Relaxed point defects in In2AlSb3 (I-4m2)

Each is one defect in a periodic cell, named by the atoms that it adds and removes. Nearby atoms may have rearranged, and its site needn't be the most stable one. Unless it was free, the lattice is the bulk crystal's, which may come from another functional.

One interstitial As atom (Al9AsIn18Sb27, charge -3), relaxed in r2SCAN+rVV10:
55
Lattice="13.5564 0 0 0 13.5564 0 6.7782 6.7782 9.607" pbc="T T T"
Al 0.114 0.023 0.016
Al 0.079 4.528 0.035
Al 9.108 4.553 0.052
Al 9.134 13.592 0.053
Al 8.928 9.042 0.293
Sb 6.291 9.989 0.412
Al 4.468 8.176 0.582
Sb 11.405 9.028 1.441
Sb 6.84 4.45 1.491
Sb 2.345 4.492 1.51
Sb 11.382 4.544 1.521
Sb 2.169 8.961 1.54
Sb 2.4 13.531 1.472
Sb 11.42 13.573 1.509
Sb 6.909 13.564 1.575
In 5.938 6.95 2.388
As 7.97 8.584 2.57
In 6.829 11.077 3.053
In 11.32 2.268 3.212
In 11.298 6.835 3.225
In 2.34 11.257 3.159
In 11.347 11.264 3.163
In 2.278 15.772 3.195
In 6.856 15.815 3.225
In 15.814 6.732 3.273
Sb 8.833 6.834 4.542
Sb 4.61 11.248 4.82
Sb 9.065 11.328 4.806
Sb 13.627 11.323 4.837
Sb 4.607 6.705 4.851
Sb 13.557 6.762 4.872
Sb 4.561 15.811 4.864
Sb 9.085 15.938 4.918
Sb 13.591 15.883 4.901
In 9.206 4.815 6.412
In 9.118 8.951 6.354
In 9.018 13.578 6.421
In 13.602 9.044 6.497
In 18.123 8.977 6.494
In 18.069 13.526 6.516
In 13.584 13.583 6.535
In 13.605 18.145 6.624
In 18.143 18.066 6.571
Sb 11.303 8.996 8.125
Sb 6.877 9.063 8.135
Sb 11.241 13.391 8.083
Sb 6.924 18.117 8.125
Sb 15.869 9.071 8.184
Sb 6.8 13.583 8.171
Sb 11.295 18.112 8.206
Sb 15.816 13.63 8.259
Sb 15.923 18.066 8.264
Al 11.479 6.798 9.605
Al 11.375 11.192 9.582
Al 6.826 15.883 9.595

One interstitial As atom (Al9AsIn18Sb27, charge -1), loosely relaxed in r2SCAN+rVV10:
55
Lattice="13.5564 0 0 0 13.5564 0 6.7782 6.7782 9.607" pbc="T T T"
Al 4.608 9.136 0.001
As 11.003 10.137 0.296
Sb 2.277 9.086 1.253
Sb 11.298 4.392 1.402
Sb 11.341 13.417 1.445
Sb 6.817 13.544 1.426
Sb 2.301 13.56 1.444
Sb 2.274 4.517 1.47
Sb 6.779 4.481 1.453
Sb 6.835 9.026 1.458
Sb 12.268 8.872 2.391
In 2.199 6.885 3.01
In 11.045 6.558 3.112
In 6.696 6.753 3.112
In 2.221 11.239 3.073
In 6.762 11.293 3.118
In 11.321 15.685 3.079
In 6.753 15.774 3.148
In 2.238 2.239 3.156
In 11.327 11.344 3.362
Sb 4.424 6.83 4.726
Sb 13.48 6.887 4.669
Sb 8.912 6.8 4.835
Sb 4.487 11.316 4.758
Sb 4.505 15.836 4.821
Sb 9.062 15.835 4.758
Sb 13.531 15.879 4.809
Sb 8.975 11.343 4.853
Sb 13.658 11.477 4.926
In 13.581 4.684 6.331
In 4.542 4.592 6.421
In 13.544 9.096 6.414
In 18.044 9.061 6.425
In 9.112 18.081 6.431
In 8.996 9.066 6.487
In 8.996 13.635 6.501
In 18.055 13.55 6.461
In 13.58 13.692 6.564
Sb 15.778 18.128 8.004
Sb 6.857 18.182 8.035
Sb 15.786 9.013 8.112
Sb 11.29 9.093 8.116
Sb 11.372 18.135 8.087
Sb 6.723 9.091 8.152
Sb 15.834 13.527 8.189
Sb 6.723 13.63 8.182
Sb 11.275 13.634 8.163
Al 15.76 15.821 9.497
Al 20.117 15.958 9.519
Al 15.857 6.746 9.563
Al 6.827 6.813 9.582
Al 11.327 6.822 9.569
Al 15.804 11.245 9.579
Al 11.298 11.347 9.592
Al 6.808 11.356 9.602

One interstitial As atom (Al9AsIn18Sb27, charge -2, atomic moments summing to 0.5 μB), loosely relaxed in r2SCAN+rVV10:
55
Lattice="13.5564 0 0 0 13.5564 0 6.7782 6.7782 9.607" pbc="T T T"
Al 0.065 4.506 0.047
Al 0.086 13.566 0.025
Al 9.079 4.544 0.071
Al 4.315 8.74 0.073
Al 4.651 13.504 0.066
Al 9.106 13.569 0.071
Al 9.095 8.975 0.322
Sb 6.5 10.092 0.491
Sb 2.333 4.479 1.51
Sb 11.368 4.512 1.528
Sb 6.788 4.597 1.502
Sb 11.494 8.969 1.514
Sb 2.353 13.521 1.502
Sb 11.394 13.525 1.513
Sb 2.174 8.941 1.578
Sb 6.882 13.588 1.617
In 5.832 7.269 2.071
As 8 8.617 2.565
In 6.8 2.345 3.192
In 6.9 11.144 3.218
In 11.371 11.237 3.176
In 2.324 11.254 3.173
In 2.292 15.774 3.202
In 11.297 15.785 3.195
In 2.331 6.685 3.302
In 11.35 6.753 3.287
Sb 8.86 6.824 4.559
Sb 4.76 6.747 4.726
Sb 4.586 11.236 4.841
Sb 13.616 6.722 4.923
Sb 9.146 11.292 4.89
Sb 13.631 11.294 4.866
Sb 4.55 15.808 4.879
Sb 13.577 15.827 4.865
Sb 9.045 15.889 4.872
In 9.103 4.734 6.386
In 9.112 8.899 6.426
In 9 13.57 6.433
In 18.095 8.938 6.484
In 13.608 9.02 6.527
In 18.067 13.521 6.528
In 13.579 13.568 6.532
In 18.138 18.113 6.508
In 13.607 18.039 6.619
Sb 11.239 13.415 8.085
Sb 6.87 18.094 8.148
Sb 11.319 8.939 8.163
Sb 6.842 9.043 8.15
Sb 15.866 9.053 8.213
Sb 6.795 13.555 8.183
Sb 11.234 18.041 8.175
Sb 15.811 13.608 8.26
Sb 15.934 18.041 8.264
Al 11.356 11.186 9.596
Al 6.848 15.846 9.605

One interstitial As atom (Al9AsIn18Sb27, atomic moments summing to 0.5 μB), loosely relaxed in r2SCAN+rVV10:
55
Lattice="13.5564 0 0 0 13.5564 0 6.7782 6.7782 9.607" pbc="T T T"
As 11.015 10.131 0.469
Sb 2.38 9.054 1.334
Sb 11.303 4.401 1.369
Sb 2.278 4.519 1.442
Sb 6.778 4.495 1.436
Sb 6.812 13.55 1.424
Sb 2.297 13.559 1.428
Sb 11.336 13.584 1.427
Sb 6.803 9.028 1.487
Sb 12.358 8.754 2.411
In 2.22 2.247 3.12
In 6.742 2.234 3.121
In 11.307 2.222 3.149
In 6.693 6.74 3.12
In 2.226 6.824 3.06
In 2.233 11.264 3.076
In 6.742 11.308 3.126
In 11.243 11.343 3.143
In 11.067 6.474 3.185
Sb 13.514 6.821 4.728
Sb 4.447 6.809 4.771
Sb 4.48 11.329 4.773
Sb 8.995 11.323 4.804
Sb 13.57 11.415 4.803
Sb 4.49 15.84 4.783
Sb 9.022 15.844 4.766
Sb 13.551 15.882 4.817
Sb 8.901 6.789 4.851
In 13.578 4.632 6.416
In 18.063 4.552 6.429
In 13.518 9.088 6.392
In 18.042 9.065 6.426
In 18.052 13.581 6.445
In 9.015 9.07 6.472
In 9.014 13.614 6.464
In 13.565 13.628 6.481
In 9.047 18.07 6.462
Sb 6.736 9.102 8.123
Sb 11.29 9.093 8.115
Sb 15.767 9.074 8.082
Sb 11.287 13.621 8.125
Sb 6.793 18.146 8.089
Sb 11.326 18.138 8.097
Sb 15.788 18.16 8.084
Sb 6.736 13.645 8.151
Sb 15.817 13.571 8.153
Al 15.715 15.843 9.535
Al 6.825 6.834 9.571
Al 11.329 6.828 9.57
Al 15.844 6.838 9.566
Al 15.798 11.296 9.568
Al 6.815 11.368 9.576
Al 11.304 11.354 9.574
Al 6.783 15.919 9.596
Al 11.409 15.893 9.56

One interstitial As atom (Al25AsIn50Sb75, charge +1), relaxed in r2SCAN+rVV10:
151
Lattice="-11.297 -11.297 -9.607 -11.297 11.297 -9.607 11.297 -11.297 -9.607" pbc="T T T"
In -8.973 -13.556 -25.685
In -9.047 -9.03 -25.67
In -13.618 -8.913 -25.541
Sb -6.74 -13.551 -23.999
Sb -11.295 -9.037 -23.99
Sb -6.795 -9.029 -24.003
In -6.773 -15.812 -22.341
In -11.287 -11.268 -22.294
In -6.775 -11.288 -22.344
In -11.311 -6.769 -22.333
In -6.79 -6.777 -22.336
Sb -4.591 -2.243 -20.915
Sb -4.516 -15.806 -20.664
Sb -4.518 -11.293 -20.666
Sb -13.57 -6.774 -20.665
Sb -9.046 -6.772 -20.668
Sb -4.52 -6.785 -20.673
Sb -18.114 -2.254 -20.667
Sb -13.603 -2.255 -20.662
Sb -9.017 -11.285 -20.647
Sb -9.127 -2.252 -20.641
Al -4.526 -18.056 -19.196
Al 0 -18.068 -19.21
Al -9.031 -13.547 -19.191
Al -4.524 -13.547 -19.2
Al -0.007 -13.548 -19.202
Al -13.56 -9.025 -19.196
Al -9.029 -9.02 -19.196
Al -4.528 -9.037 -19.199
Al 0.001 -9.028 -19.209
Al -18.069 -4.504 -19.199
Al -13.571 -4.512 -19.201
Al -9.083 -4.524 -19.201
Al -4.601 -4.528 -19.205
Al -18.068 0.001 -19.2
Al -13.568 0.006 -19.2
As -3.313 -2.272 -18.496
Sb -2.263 -18.061 -17.739
Sb -6.777 -13.553 -17.729
Sb -2.267 -13.55 -17.735
Sb -11.294 -9.017 -17.75
Sb -6.78 -9.045 -17.727
Sb -2.265 -9.038 -17.741
Sb -2.166 -4.633 -17.699
Sb -15.82 -4.514 -17.735
Sb -11.322 -4.509 -17.732
Sb -6.834 -4.532 -17.741
Sb -20.315 0.008 -17.733
Sb -15.819 0.005 -17.734
Sb -11.318 -0.001 -17.733
Sb -6.817 0.014 -17.742
Sb -2.18 0.115 -17.689
In -2.281 -15.801 -16.053
In 2.227 -15.823 -16.073
In -11.282 -11.277 -16.085
In -2.279 -11.3 -16.053
In 2.228 -11.287 -16.073
In -11.316 -6.771 -16.062
In -6.813 -6.79 -16.061
In 2.257 -6.782 -16.057
In -15.781 -2.257 -16.059
In -11.261 -2.256 -16.05
In -6.722 -2.26 -16.098
In -15.833 2.264 -16.06
In -11.321 2.26 -16.062
In -6.814 2.27 -16.065
In -6.799 -11.305 -16.045
In -2.319 -6.897 -15.931
In -2.16 -2.265 -15.846
Sb -4.536 -15.81 -14.393
Sb -0.019 -15.818 -14.398
Sb 4.502 -15.839 -14.425
Sb -9.055 -11.303 -14.384
Sb -4.536 -11.292 -14.395
Sb -0.017 -11.291 -14.399
Sb 4.504 -11.259 -14.425
Sb -13.573 -6.771 -14.401
Sb -9.06 -6.766 -14.396
Sb 0.006 -6.774 -14.383
Sb 4.511 -6.774 -14.393
Sb -13.527 -2.26 -14.397
Sb -8.987 -2.252 -14.414
Sb -4.521 -2.258 -14.355
Sb -13.576 2.259 -14.398
Sb -9.062 2.259 -14.401
Sb -4.593 -6.775 -14.344
Sb 0.141 -2.261 -14.307
Sb -4.595 2.264 -14.346
In 4.285 -13.55 -12.845
In -9.039 4.525 -12.756
In -4.563 -13.55 -12.734
In -0.07 -13.555 -12.746
In -4.538 -9.055 -12.708
In -13.551 -9.031 -12.748
In -9.037 -9.03 -12.75
In -0.008 -9.043 -12.725
In 4.513 -9.026 -12.727
In -13.559 -4.516 -12.736
In -9.045 -4.501 -12.744
In -4.536 -4.512 -12.69
In 0.013 -4.547 -12.682
In -13.56 -0.001 -12.739
In -9.05 -0.003 -12.745
In -4.536 0 -12.693
In -13.558 4.522 -12.746
In -4.546 4.544 -12.711
Sb -11.292 -9.022 -11.073
Sb -2.266 -9.033 -11.055
Sb 2.256 -9.031 -11.06
Sb 6.785 -9.009 -11.068
Sb -11.301 -4.511 -11.06
Sb -11.305 0.005 -11.059
Sb -11.291 4.512 -11.08
Sb -6.797 -9.039 -11.048
Sb -6.803 -4.516 -11.042
Sb -2.263 -4.517 -11.041
Sb 2.284 -4.519 -11.037
Sb -6.806 0.01 -11.046
Sb -2.263 0.006 -11.043
Sb -6.803 4.535 -11.05
Sb -11.384 9.044 -11.032
Al -11.252 -11.266 -9.605
Al 2.224 -11.275 -9.591
Al 6.714 -11.26 -9.605
Al -6.786 -6.777 -9.593
Al -2.261 -6.777 -9.586
Al 2.271 -6.779 -9.587
Al -6.795 -2.25 -9.592
Al -2.253 -2.252 -9.586
Al -6.789 2.275 -9.596
Al -11.243 6.76 -9.615
Sb -9.051 -6.78 -8.136
Sb -4.53 -6.778 -8.134
Sb 0.005 -6.786 -8.141
Sb 4.519 -6.766 -8.118
Sb -9.05 -2.257 -8.124
Sb -4.529 -2.254 -8.146
Sb 0.004 -2.255 -8.129
Sb -9.049 2.269 -8.132
Sb -4.532 2.27 -8.138
Sb -9.017 6.772 -8.125
In -4.528 -4.511 -6.476
In 0.012 -4.529 -6.474
In -4.528 0.002 -6.477
In -4.533 4.521 -6.457
In 4.499 -4.507 -6.438
Sb -2.257 -4.544 -4.837
Sb 2.243 -4.495 -4.779
Sb -2.256 0.037 -4.841
In -2.24 -2.252 -3.245
In 2.189 -2.251 -3.091
